Relaxed point defects in LaSiTe3 (P21/c)

Each is one defect in a periodic cell, named by the atoms that it adds and removes. Nearby atoms may have rearranged, and its site needn't be the most stable one. Unless it was free, the lattice is the bulk crystal's, which may come from another functional.

Te in place of one Si atom (La12Si11Te37, charge +2), loosely relaxed in r2SCAN+rVV10:
60
Lattice="-7.3719 8.4624 0.0007 -7.6982 0 -10.2878 -7.0456 -8.4624 10.2893" pbc="T T T"
Te -10.272 2.618 -9.658
La -8.025 0.894 -7.751
La -11.056 5.281 -7.707
Te -14.005 4.009 -7.452
Si -11.776 0.781 -5.82
Te -10.108 2.637 -5.775
Te -8.659 -1.651 -5.744
Te -12.405 -2.718 -4.606
Si -10.743 -0.879 -4.591
Te -13.765 1.652 -4.563
Te -6.365 1.727 -4.608
Te -12.316 5.766 -4.519
Si -10.67 7.655 -4.514
Te -15.798 4.435 -2.878
Te -8.454 4.419 -2.882
La -11.45 -5.177 -2.593
La -7.139 -1.103 -2.587
La -14.562 -0.936 -2.65
La -11.448 3.17 -2.552
Te -10.282 -0.003 -2.276
Te -2.781 0.212 -2.306
Te -17.543 0.301 -2.229
Te -11.958 -2.142 -0.863
Si -15.33 -5.137 -0.673
Te -6.261 1.515 -0.717
Si -7.917 3.392 -0.673
Te -13.623 -6.925 -0.6
Te -13.681 1.575 -0.62
Si -15.313 3.473 -0.634
Te -12.198 5.819 -0.649
Te -15.973 -1.464 0.527
Te -9.99 -5.725 0.619
Si -6.829 -3.427 0.637
Te -9.915 2.567 0.597
Si -6.838 4.983 0.608
Te -8.51 6.844 0.573
Te -8.437 -1.52 0.675
Te -14.027 -3.408 0.79
Te -4.568 -0.214 2.242
Te -19.341 -0.211 2.289
Te -11.975 -0.229 2.348
La -10.69 5.225 2.537
La -7.565 1.049 2.589
La -14.968 1.069 2.577
La -10.601 -3.165 2.695
Te -6.325 -4.452 2.845
Te -13.596 -4.801 3.272
Si -11.38 -7.66 4.481
Te -15.707 -1.604 4.492
Te -9.788 2.683 4.521
Te -9.713 -5.787 4.552
Te -8.332 -1.575 4.581
Si -11.442 0.806 4.554
Te -11.971 -2.667 5.817
Te -13.458 1.612 5.789
Si -10.347 -0.761 5.853
Te -8.054 -3.98 7.475
La -11.076 -5.245 7.731
La -14.226 -1.06 7.694
Te -11.879 -2.621 9.667

Te in place of one Si atom (La12Si11Te37, charge +4), loosely relaxed in r2SCAN+rVV10:
60
Lattice="-7.3719 8.4624 0.0007 -7.6982 0 -10.2878 -7.0456 -8.4624 10.2893" pbc="T T T"
Te -10.212 2.634 -9.607
La -7.956 0.875 -7.744
La -11.025 5.262 -7.671
Te -14.02 4.012 -7.439
Te -8.726 -1.768 -5.778
Si -11.842 0.816 -5.841
Te -10.093 2.589 -5.741
Si -10.709 -0.792 -4.655
Te -6.364 1.748 -4.674
Te -13.775 1.704 -4.517
Te -12.316 5.776 -4.537
Si -10.656 7.667 -4.49
Te -12.504 -2.578 -4.07
Te -8.454 4.416 -2.889
Te -15.79 4.465 -2.795
La -7.018 -1.099 -2.589
La -11.481 3.255 -2.555
La -11.381 -5.32 -2.521
La -14.824 -0.743 -2.533
Te -10.065 0.214 -2.425
Te -2.789 0.204 -2.272
Te -17.792 0.177 -2.164
Te -11.818 -1.875 -1.287
Si -15.303 -5.077 -0.65
Te -6.221 1.508 -0.71
Si -7.899 3.369 -0.696
Te -13.625 -6.898 -0.594
Te -12.205 5.85 -0.6
Te -13.666 1.65 -0.539
Si -15.304 3.537 -0.525
Te -9.914 2.497 0.542
Te -8.449 6.866 0.527
Te -10.017 -5.677 0.646
Te -15.91 -1.449 0.648
Si -6.827 4.951 0.603
Te -13.884 -3.329 0.693
Si -6.835 -3.338 0.748
Te -8.532 -1.493 0.695
Te -12 -0.297 2.315
Te -4.627 -0.296 2.284
Te -19.256 -0.214 2.267
La -10.562 5.173 2.343
La -14.932 1.122 2.649
La -7.578 1.071 2.591
La -10.552 -3.216 2.848
Te -6.223 -4.325 2.979
Te -13.56 -4.792 3.205
Si -11.348 -7.658 4.475
Te -15.689 -1.592 4.528
Si -11.463 0.829 4.516
Te -9.837 2.736 4.519
Te -9.663 -5.798 4.632
Te -8.311 -1.497 4.652
Te -12.006 -2.694 5.801
Si -10.415 -0.768 5.825
Te -13.45 1.639 5.797
Te -8.082 -3.904 7.512
La -11.063 -5.25 7.746
La -14.206 -1.053 7.701
Te -11.858 -2.668 9.691

Te in place of one Si atom (La12Si11Te37, charge -2), relaxed in r2SCAN+rVV10:
60
Lattice="-7.3719 8.4624 0.0007 -7.6982 0 -10.2878 -7.0456 -8.4624 10.2893" pbc="T T T"
Te -10.378 2.65 -9.766
La -8.154 0.909 -7.865
La -10.855 5.326 -7.795
Te -13.912 4.001 -7.463
Te -8.625 -1.643 -5.783
Si -11.662 0.832 -5.796
Te -10.004 2.716 -5.813
Te -12.325 -2.636 -4.593
Te -13.702 1.604 -4.56
Si -10.625 -0.797 -4.529
Te -12.272 5.741 -4.477
Si -10.667 7.663 -4.503
Te -6.308 1.444 -4.249
Te -15.783 4.405 -2.913
Te -8.383 4.45 -2.87
La -11.374 3.187 -2.584
La -11.492 -5.143 -2.539
La -7.122 -1.137 -2.5
La -14.472 -1.033 -2.515
Te -17.562 0.267 -2.431
Te -10.077 0.237 -2.335
Te -2.711 0.215 -2.304
Te -12.163 -2.626 -0.803
Te -13.607 1.611 -0.677
Si -7.873 3.399 -0.665
Si -15.289 3.456 -0.67
Te -13.693 -6.808 -0.601
Te -6.258 1.496 -0.59
Te -12.172 5.799 -0.579
Si -15.272 -4.856 -0.409
Te -16.145 -1.126 0.469
Te -8.492 6.796 0.539
Te -9.948 -5.775 0.565
Si -6.858 -3.431 0.647
Te -8.484 -1.539 0.641
Te -9.876 2.601 0.611
Si -6.781 4.971 0.612
Te -14.671 -3.338 1.647
Te -12.032 -0.097 2.209
La -11.044 -3.169 2.324
Te -4.483 -0.19 2.276
Te -19.522 -0.363 2.411
La -15.043 1.087 2.537
La -7.531 1.033 2.596
La -10.672 5.248 2.555
Te -6.29 -4.446 2.845
Te -13.134 -5.352 2.934
Si -11.462 0.837 4.438
Si -11.466 -7.688 4.525
Te -9.796 -5.781 4.507
Te -8.384 -1.645 4.471
Te -9.767 2.69 4.463
Te -15.657 -1.541 4.556
Te -12.043 -2.675 5.684
Si -10.387 -0.784 5.674
Te -13.436 1.664 5.749
Te -8.109 -3.927 7.615
La -11.093 -5.284 7.722
La -14.145 -0.994 7.682
Te -11.885 -2.593 9.611

Te in place of one Si atom (La12Si11Te37, charge -4), loosely relaxed in r2SCAN+rVV10:
60
Lattice="-7.3719 8.4624 0.0007 -7.6982 0 -10.2878 -7.0456 -8.4624 10.2893" pbc="T T T"
Te -10.16 2.884 -9.762
La -8.174 1.019 -8.094
La -10.828 5.368 -7.815
Te -13.896 4.015 -7.451
Te -8.614 -1.518 -5.804
Si -11.665 0.87 -5.812
Te -10.003 2.735 -5.819
Te -12.316 -2.638 -4.612
Si -10.641 -0.775 -4.552
Te -13.727 1.591 -4.577
Te -12.375 5.733 -4.396
Si -10.801 7.688 -4.279
Te -6.302 1.655 -4.186
Te -15.893 4.475 -2.854
Te -8.452 4.426 -2.831
La -14.464 -1.099 -2.558
La -11.411 3.17 -2.576
La -11.616 -5.262 -2.548
La -7.131 -1.046 -2.508
Te -17.407 0.308 -2.514
Te -10.163 0.188 -2.303
Te -2.85 0.225 -2.092
Te -13.565 -7.191 -0.768
Te -12.243 -2.779 -0.729
Te -13.64 1.608 -0.705
Si -15.339 3.451 -0.659
Te -6.228 1.527 -0.554
Si -7.862 3.403 -0.642
Te -12.2 5.773 -0.568
Si -14.564 -4.584 -0.203
Te -16.248 -1.03 0.405
Te -9.957 -5.782 0.621
Te -8.462 -1.53 0.628
Te -9.874 2.618 0.622
Si -6.761 4.976 0.62
Te -8.523 6.745 0.572
Si -6.876 -3.462 0.655
Te -14.659 -2.809 1.951
Te -4.453 -0.142 2.245
Te -11.889 -0.025 2.155
La -10.989 -3.158 2.405
Te -19.558 -0.323 2.554
La -15.02 0.927 2.553
La -7.529 1.058 2.578
La -10.705 5.27 2.565
Te -13.194 -5.242 2.751
Te -6.311 -4.512 2.836
Te -8.368 -1.651 4.413
Si -11.389 0.865 4.405
Te -9.762 -5.831 4.543
Te -9.731 2.747 4.484
Si -11.498 -7.662 4.672
Te -15.856 -1.55 4.689
Si -10.347 -0.778 5.64
Te -12.022 -2.65 5.698
Te -13.426 1.599 5.665
Te -7.898 -3.989 7.62
La -14.283 -1.006 7.669
La -10.858 -5.186 7.828
Te -11.911 -2.553 9.599

Te in place of one Si atom (La12Si11Te37, charge -6), loosely relaxed in r2SCAN+rVV10:
60
Lattice="-7.3719 8.4624 0.0007 -7.6982 0 -10.2878 -7.0456 -8.4624 10.2893" pbc="T T T"
Te -9.954 2.813 -9.853
La -8.162 0.799 -8.052
La -10.83 5.278 -7.794
Te -12.915 7.592 -7.694
Te -13.869 3.872 -7.533
Te -8.667 -1.653 -5.812
Si -11.659 0.795 -5.834
Te -9.974 2.642 -5.843
Si -10.689 -0.874 -4.562
Te -13.7 1.603 -4.621
Si -10.819 7.814 -4.616
Te -12.39 -2.689 -4.541
Te -12.305 5.703 -4.493
Te -5.982 1.397 -4.342
Te -8.339 4.275 -2.936
Te -16.097 4.439 -2.826
La -7.159 -1.154 -2.665
La -11.385 3.19 -2.651
La -14.493 -0.973 -2.498
Te -17.455 0.428 -2.454
Te -10.086 0.235 -2.413
Te -2.733 0.176 -2.346
La -12.15 -5.144 -2.031
Te -13.614 1.693 -0.758
Te -12.228 -2.346 -0.656
Te -6.178 1.394 -0.687
Si -7.824 3.257 -0.731
Si -15.37 3.465 -0.679
Te -12.233 5.802 -0.651
Te -13.636 -7.523 -0.642
Si -14.525 -4.585 -0.195
Te -9.885 2.542 0.521
Si -6.75 4.844 0.539
Te -8.571 6.572 0.504
Si -6.895 -3.432 0.599
Te -8.52 -1.532 0.594
Te -9.997 -5.691 0.679
Te -16.21 -0.965 0.687
Te -14.633 -3.068 1.906
Te -4.43 -0.202 2.213
Te -12.224 0.028 2.304
La -11.066 -3.043 2.461
La -7.549 1.009 2.484
La -10.712 5.194 2.528
Te -13.009 -5.469 2.711
Te -6.287 -4.458 2.772
La -15.439 1.194 2.993
Si -11.291 -7.551 4.033
Te -9.691 2.708 4.343
Te -8.395 -1.513 4.421
Si -11.453 0.931 4.461
Te -9.579 -5.187 4.747
Te -15.721 -1.63 4.7
Te -12.01 -2.595 5.709
Si -10.364 -0.673 5.705
Te -13.443 1.669 5.794
La -14.223 -1.138 7.643
La -10.843 -5.274 7.685
Te -7.918 -3.85 7.776
Te -11.848 -2.761 9.545

Te in place of one Si atom (La12Si11Te37, charge +1, atomic moments summing to 0.6 μB), loosely relaxed in r2SCAN+rVV10:
60
Lattice="-7.3719 8.4624 0.0007 -7.6982 0 -10.2878 -7.0456 -8.4624 10.2893" pbc="T T T"
Te -10.245 2.647 -9.663
La -8.008 0.914 -7.726
La -11.039 5.296 -7.729
Te -13.997 4.007 -7.45
Te -8.667 -1.671 -5.761
Si -11.75 0.805 -5.821
Te -10.091 2.676 -5.784
Te -12.389 -2.677 -4.613
Si -10.709 -0.838 -4.579
Te -13.757 1.638 -4.56
Te -6.361 1.575 -4.482
Te -12.301 5.749 -4.508
Si -10.648 7.629 -4.51
Te -15.809 4.427 -2.887
Te -8.438 4.431 -2.874
La -11.476 -5.169 -2.608
La -7.129 -1.097 -2.561
La -14.572 -0.963 -2.621
La -11.42 3.161 -2.563
Te -10.202 0.085 -2.308
Te -2.772 0.198 -2.297
Te -17.564 0.318 -2.291
Te -11.982 -2.292 -0.875
Si -7.918 3.4 -0.664
Te -13.625 -6.904 -0.606
Si -15.267 -5.049 -0.603
Te -6.26 1.529 -0.643
Te -13.668 1.574 -0.638
Si -15.309 3.464 -0.646
Te -12.183 5.802 -0.634
Te -16.144 -1.332 0.49
Te -9.981 -5.735 0.609
Si -6.835 -3.43 0.632
Te -9.918 2.569 0.599
Si -6.843 4.989 0.617
Te -8.502 6.859 0.581
Te -8.452 -1.529 0.684
Te -14.052 -3.263 0.894
Te -4.555 -0.196 2.246
Te -19.376 -0.229 2.313
Te -11.992 -0.24 2.314
La -15.012 1.047 2.55
La -10.704 5.238 2.529
La -7.564 1.049 2.591
La -10.618 -3.185 2.668
Te -6.337 -4.461 2.841
Te -13.451 -4.878 3.16
Si -11.408 -7.701 4.514
Te -15.689 -1.633 4.49
Si -11.461 0.803 4.515
Te -9.806 2.686 4.502
Te -9.753 -5.808 4.555
Te -8.34 -1.581 4.568
Te -11.981 -2.68 5.801
Si -10.368 -0.765 5.81
Te -13.46 1.606 5.781
Te -8.065 -3.985 7.505
La -11.095 -5.277 7.736
La -14.216 -1.051 7.698
Te -11.892 -2.634 9.653

Te in place of one Si atom (La12Si11Te37, charge -1, atomic moments summing to 0.6 μB), relaxed in r2SCAN+rVV10:
60
Lattice="-7.3719 8.4624 0.0007 -7.6982 0 -10.2878 -7.0456 -8.4624 10.2893" pbc="T T T"
Te -10.445 2.501 -9.754
La -10.935 5.289 -7.831
La -8 0.979 -7.75
Te -13.964 4.013 -7.456
Te -8.643 -1.641 -5.775
Si -11.694 0.827 -5.8
Te -10.04 2.723 -5.827
Te -12.318 -2.649 -4.546
Si -10.642 -0.786 -4.522
Te -13.713 1.625 -4.545
Te -12.29 5.732 -4.523
Si -10.651 7.619 -4.54
Te -6.37 1.455 -4.394
Te -15.793 4.411 -2.904
Te -8.387 4.459 -2.882
La -11.376 3.195 -2.589
La -11.493 -5.131 -2.497
La -7.128 -1.122 -2.55
La -14.437 -1.021 -2.507
Te -17.514 0.314 -2.386
Te -10.105 0.223 -2.318
Te -2.741 0.183 -2.338
Te -12.237 -2.639 -0.656
Te -13.574 1.613 -0.654
Si -7.901 3.427 -0.665
Si -15.259 3.454 -0.671
Te -13.695 -6.833 -0.602
Te -6.296 1.515 -0.629
Te -12.151 5.824 -0.614
Si -15.415 -5.015 -0.508
Te -16.128 -1.123 0.414
Te -9.909 -5.773 0.586
Si -6.818 -3.424 0.624
Te -8.44 -1.52 0.613
Te -9.9 2.62 0.613
Si -6.813 5.003 0.618
Te -8.473 6.873 0.585
Te -14.812 -3.435 1.458
Te -19.451 -0.296 2.336
Te -12.021 -0.207 2.26
Te -4.574 -0.23 2.304
La -10.666 -3.151 2.49
La -14.996 1.086 2.54
La -7.562 1.053 2.59
La -10.664 5.259 2.558
Te -6.305 -4.422 2.848
Te -13.056 -5.109 2.903
Si -11.446 -7.72 4.507
Te -9.788 -5.81 4.528
Te -15.661 -1.583 4.488
Te -8.334 -1.593 4.534
Si -11.464 0.827 4.462
Te -9.786 2.692 4.478
Te -12.001 -2.668 5.728
Si -10.37 -0.764 5.731
Te -13.442 1.657 5.765
Te -8.165 -3.93 7.586
La -11.143 -5.31 7.709
La -14.156 -1.005 7.686
Te -11.877 -2.622 9.624

Te in place of one Si atom (La12Si11Te37, charge -3, atomic moments summing to 0.6 μB), loosely relaxed in r2SCAN+rVV10:
60
Lattice="-7.3719 8.4624 0.0007 -7.6982 0 -10.2878 -7.0456 -8.4624 10.2893" pbc="T T T"
Te -10.194 2.956 -9.829
La -8.276 0.997 -8.066
La -10.799 5.358 -7.728
Te -13.879 4.019 -7.444
Te -8.604 -1.535 -5.79
Si -11.653 0.859 -5.786
Te -9.972 2.716 -5.77
Te -12.316 -2.647 -4.613
Te -13.718 1.593 -4.569
Si -10.636 -0.793 -4.535
Te -12.301 5.764 -4.405
Si -10.728 7.722 -4.369
Te -6.27 1.543 -4.129
Te -15.828 4.439 -2.893
Te -8.404 4.47 -2.833
La -11.493 -5.256 -2.589
La -14.483 -1.08 -2.553
La -11.38 3.193 -2.561
La -7.156 -1.082 -2.487
Te -17.497 0.221 -2.43
Te -10.177 0.184 -2.288
Te -2.753 0.261 -2.175
Te -12.33 -2.819 -0.786
Te -13.691 -6.831 -0.68
Te -13.63 1.616 -0.689
Si -15.319 3.455 -0.662
Si -7.85 3.414 -0.642
Te -12.2 5.807 -0.564
Si -14.824 -4.442 -0.45
Te -6.239 1.513 -0.55
Te -16.051 -1.186 0.531
Te -8.502 6.755 0.549
Te -9.958 -5.789 0.592
Si -6.885 -3.43 0.648
Te -8.517 -1.54 0.631
Te -9.872 2.628 0.618
Si -6.738 4.982 0.626
Te -14.539 -3.251 2.035
Te -11.999 -0.066 2.184
Te -4.39 -0.108 2.241
La -11.1 -3.19 2.395
Te -19.573 -0.379 2.502
La -15.047 1.065 2.556
La -7.507 1.057 2.576
La -10.681 5.281 2.569
Te -6.298 -4.449 2.84
Te -13.084 -5.478 2.951
Te -8.406 -1.62 4.39
Si -11.425 0.839 4.418
Te -9.773 -5.794 4.549
Te -9.74 2.702 4.466
Si -11.502 -7.658 4.6
Te -15.728 -1.487 4.664
Te -12.059 -2.659 5.701
Si -10.374 -0.792 5.662
Te -13.416 1.653 5.705
Te -8.047 -3.937 7.423
La -14.199 -0.941 7.708
La -10.975 -5.183 7.785
Te -11.897 -2.491 9.619

Te in place of one Si atom (La12Si11Te37, charge -5, atomic moments summing to 0.5 μB), loosely relaxed in r2SCAN+rVV10:
60
Lattice="-7.3719 8.4624 0.0007 -7.6982 0 -10.2878 -7.0456 -8.4624 10.2893" pbc="T T T"
Te -9.964 2.861 -9.847
La -8.226 0.811 -8.089
La -10.815 5.317 -7.822
Te -12.713 7.835 -7.779
Te -13.848 3.94 -7.519
Te -9.972 2.693 -5.852
Te -8.639 -1.618 -5.789
Si -11.642 0.837 -5.808
Te -12.345 -2.657 -4.553
Te -13.705 1.604 -4.594
Si -10.656 -0.824 -4.54
Si -10.876 7.843 -4.539
Te -12.322 5.75 -4.445
Te -6.245 1.519 -4.108
Te -8.418 4.344 -2.902
Te -16.07 4.445 -2.836
La -7.167 -1.146 -2.554
La -11.406 3.191 -2.61
La -14.527 -1.019 -2.517
Te -17.495 0.394 -2.473
Te -10.094 0.256 -2.363
Te -2.748 0.152 -2.287
La -12.165 -5.15 -2.1
Te -13.689 -7.498 -0.682
Te -12.229 -2.386 -0.682
Te -13.665 1.667 -0.705
Si -7.832 3.303 -0.714
Si -15.397 3.475 -0.675
Te -6.19 1.43 -0.579
Te -12.226 5.783 -0.601
Si -14.537 -4.611 -0.239
Te -16.162 -1.048 0.535
Te -9.869 2.572 0.547
Si -6.738 4.879 0.546
Te -8.556 6.598 0.515
Te -10.015 -5.752 0.647
Si -6.911 -3.437 0.624
Te -8.521 -1.531 0.626
Te -14.587 -3.1 1.927
Te -4.382 -0.16 2.229
Te -12.006 -0.014 2.218
La -11.082 -3.126 2.405
La -7.526 1.023 2.534
La -15.069 1.109 2.615
La -10.677 5.213 2.559
Te -13.078 -5.497 2.795
Te -6.3 -4.422 2.825
Si -11.599 -7.477 4.367
Te -8.387 -1.601 4.429
Si -11.392 0.895 4.436
Te -9.671 2.707 4.403
Te -9.676 -5.664 4.583
Te -15.835 -1.48 4.593
Te -11.991 -2.673 5.66
Si -10.355 -0.735 5.687
Te -13.429 1.625 5.69
Te -7.843 -3.951 7.621
La -14.219 -1.126 7.576
La -10.819 -5.289 7.729
Te -11.862 -2.697 9.531
